Relaxed structures from a DFT study of these cases:
- a 2-atom Ru cluster on bare monoclinic ZrO2(-111)
- a single Ru adatom on bare monoclinic ZrO2(-111)
- a 3-atom Ru cluster on bare monoclinic ZrO2(-111)
- a 4-atom Ru cluster on bare monoclinic ZrO2(-111)
- a 5-atom Ru cluster on bare monoclinic ZrO2(-111)
- a 6-atom Ru cluster on bare monoclinic ZrO2(-111)

They can include metastable forms and reference structures, such as a clean host or a free molecule. Learned potentials proposed many of the starting structures, and made any amorphous part.

A slab (O72Ru6Zr36, net moment 2 μB), relaxed in PBEsol with the first 36 atoms held:
114
Lattice="11.9703 0 0 -4.9808 11.1149 0 0 0 27.3" pbc="T T F"
O 8.003 3.232 2
O 2.352 6.937 2
O -3.298 10.642 2
O 10.682 0.442 2.446
O 5.032 4.147 2.446
O -0.619 7.852 2.446
O 4.436 0.532 2.537
O -1.214 4.237 2.537
O 5.106 7.942 2.537
O 8.232 0.659 2.926
Zr 9.528 2.347 2.899
O 2.582 4.364 2.926
Zr 3.877 6.052 2.899
O -3.069 8.069 2.926
Zr -1.773 9.757 2.899
O 1.8 2.027 3.142
O 8.12 5.732 3.142
O 2.47 9.437 3.142
Zr 3.832 2.599 3.155
Zr -1.819 6.304 3.155
Zr 4.501 10.009 3.155
Zr 6.307 0.128 3.431
Zr 0.589 0.353 3.428
Zr 0.657 3.833 3.431
Zr 6.909 4.058 3.428
Zr 6.976 7.538 3.431
Zr 1.258 7.762 3.428
O 5.876 2.143 3.948
O 0.226 5.848 3.948
O 6.546 9.553 3.948
O -0.562 2.257 4.149
O 5.758 5.962 4.149
O 0.108 9.667 4.149
O 8.593 3.098 4.498
O 2.943 6.803 4.498
O -2.708 10.508 4.498
O 3.776 2.971 5.12
O -1.879 6.648 5.136
O 4.442 10.374 5.134
O 6.692 0.206 5.506
O 1.037 3.919 5.504
O 7.362 7.617 5.502
O 0.244 0.3 5.729
O 6.563 4.017 5.724
O 0.917 7.72 5.725
Zr -0.116 5.759 6.035
Zr 6.202 9.472 6.025
Zr 5.546 2.07 6.053
O 4.249 0.461 6.175
O -1.395 4.172 6.224
O 4.911 7.883 6.171
Zr -0.27 2.293 6.286
Zr 6.043 5.995 6.283
Zr 0.396 9.709 6.273
Zr 8.603 3.586 6.523
Zr 2.958 7.328 6.495
Zr -2.681 11.014 6.493
O 9.747 1.726 6.603
O 4.095 5.444 6.628
O -1.562 9.124 6.591
Zr 2.815 3.831 6.74
Zr -2.85 7.537 6.742
Zr 8.44 0.16 6.767
O 1.784 1.887 7.05
O 8.099 5.584 7.076
O 2.442 9.32 7.077
O 7.307 1.997 7.253
O 1.646 5.694 7.271
O -4.003 9.376 7.279
O 4.5 2.897 7.622
O 5.234 10.338 7.638
O -1.082 6.659 7.654
O -0.249 2.732 8.315
O 6.115 6.611 8.279
O 0.406 10.219 8.296
O 3.233 7.369 8.626
O -2.393 11.03 8.619
O 8.965 3.693 8.711
O 2.442 3.768 8.847
O -3.179 7.446 8.848
O 8.14 0.092 8.872
Zr 1.451 1.795 9.315
O 6.402 3.974 9.292
Zr 7.769 5.54 9.321
Zr 2.016 5.793 9.333
Zr -3.61 9.46 9.341
Zr 2.1 9.305 9.354
Zr 7.751 2.117 9.472
Zr 4.438 3.323 9.641
Zr -1.111 7.067 9.619
Zr 5.231 10.646 9.606
O 0.263 0.118 9.652
O 0.895 7.615 9.656
O 5.73 1.547 9.783
Zr 5.059 7.279 9.822
O 0.089 5.271 9.86
O 6.456 8.895 9.902
Zr -0.555 10.963 9.875
Zr -1.083 3.545 9.96
O 3.848 5.428 10.237
O -1.73 9.08 10.238
O 9.822 1.51 10.251
O 3.296 1.703 10.311
O 3.981 9.142 10.319
O -2.332 5.628 10.506
O 0.448 2.666 10.789
O 6.48 6.275 10.827
O 1.014 10.141 10.79
Ru 6.452 4.301 11.605
Ru 6.444 2.022 11.74
Ru 8.825 4.433 11.945
Ru 8.896 2.164 11.989
Ru 7.401 4.419 13.769
Ru 7.474 2.17 13.87

A slab (O72Ru6Zr36, net moment 2 μB), relaxed in rev-vdW-DF2 with the first 36 atoms held:
114
Lattice="11.9703 0 0 -4.9808 11.1149 0 0 0 27.3" pbc="T T F"
O 8.003 3.232 2
O 2.352 6.937 2
O -3.298 10.642 2
O 10.682 0.442 2.446
O 5.032 4.147 2.446
O -0.619 7.852 2.446
O 4.436 0.532 2.537
O -1.214 4.237 2.537
O 5.106 7.942 2.537
O 8.232 0.659 2.926
Zr 9.528 2.347 2.899
O 2.582 4.364 2.926
Zr 3.877 6.052 2.899
O -3.069 8.069 2.926
Zr -1.773 9.757 2.899
O 1.8 2.027 3.142
O 8.12 5.732 3.142
O 2.47 9.437 3.142
Zr 3.832 2.599 3.155
Zr -1.819 6.304 3.155
Zr 4.501 10.009 3.155
Zr 6.307 0.128 3.431
Zr 0.589 0.353 3.428
Zr 0.657 3.833 3.431
Zr 6.909 4.058 3.428
Zr 6.976 7.538 3.431
Zr 1.258 7.762 3.428
O 5.876 2.143 3.948
O 0.226 5.848 3.948
O 6.546 9.553 3.948
O -0.562 2.257 4.149
O 5.758 5.962 4.149
O 0.108 9.667 4.149
O 8.593 3.098 4.498
O 2.943 6.803 4.498
O -2.708 10.508 4.498
O 3.774 2.979 5.135
O 4.441 10.382 5.149
O -1.881 6.654 5.151
O 6.699 0.209 5.522
O 1.043 3.922 5.519
O 7.37 7.62 5.518
O 6.561 4.017 5.746
O 0.914 7.719 5.747
O 0.24 0.299 5.752
Zr 6.204 9.477 6.047
Zr 5.548 2.074 6.075
Zr -0.114 5.766 6.058
O 4.248 0.461 6.19
O -1.399 4.173 6.241
O 4.91 7.882 6.184
Zr -0.269 2.296 6.312
Zr 6.044 5.998 6.309
Zr 0.397 9.711 6.299
Zr 8.603 3.583 6.545
Zr 2.958 7.325 6.518
Zr -2.683 11.009 6.516
O 9.749 1.722 6.634
O -1.563 9.121 6.614
O 4.097 5.439 6.656
Zr 8.438 0.151 6.797
Zr 2.813 3.824 6.768
Zr -2.851 7.529 6.773
O 1.785 1.886 7.078
O 8.101 5.582 7.109
O 2.444 9.319 7.106
O 7.302 1.995 7.296
O 1.64 5.692 7.311
O -4.011 9.372 7.32
O 4.5 2.883 7.663
O -1.076 6.65 7.7
O 5.234 10.321 7.685
O 6.109 6.611 8.325
O 0.399 10.207 8.342
O -0.248 2.743 8.354
O 3.244 7.369 8.663
O -2.384 11.029 8.655
O 8.971 3.697 8.759
O 8.136 0.089 8.921
O 2.446 3.767 8.894
O -3.176 7.443 8.896
O 6.407 3.968 9.334
Zr 1.452 1.801 9.37
Zr 7.77 5.537 9.376
Zr 2.017 5.792 9.388
Zr 2.1 9.308 9.413
Zr -3.611 9.457 9.396
Zr 7.747 2.116 9.528
O 0.261 0.122 9.696
Zr 4.442 3.318 9.695
Zr -1.113 7.063 9.681
O 0.896 7.617 9.719
Zr 5.228 10.647 9.664
O 5.727 1.542 9.83
O 0.091 5.268 9.919
Zr 5.059 7.275 9.89
Zr -0.562 10.96 9.939
Zr -1.093 3.543 10.016
O 6.461 8.892 9.974
O 9.817 1.516 10.297
O 3.846 5.429 10.315
O -1.738 9.081 10.32
O 3.291 1.7 10.39
O 3.976 9.139 10.401
O -2.337 5.621 10.58
O 0.448 2.664 10.855
O 6.497 6.27 10.893
O 1.022 10.149 10.862
Ru 6.443 4.29 11.716
Ru 6.444 1.993 11.821
Ru 8.916 2.138 12.095
Ru 8.83 4.424 12.06
Ru 7.387 4.385 13.896
Ru 7.487 2.118 13.977
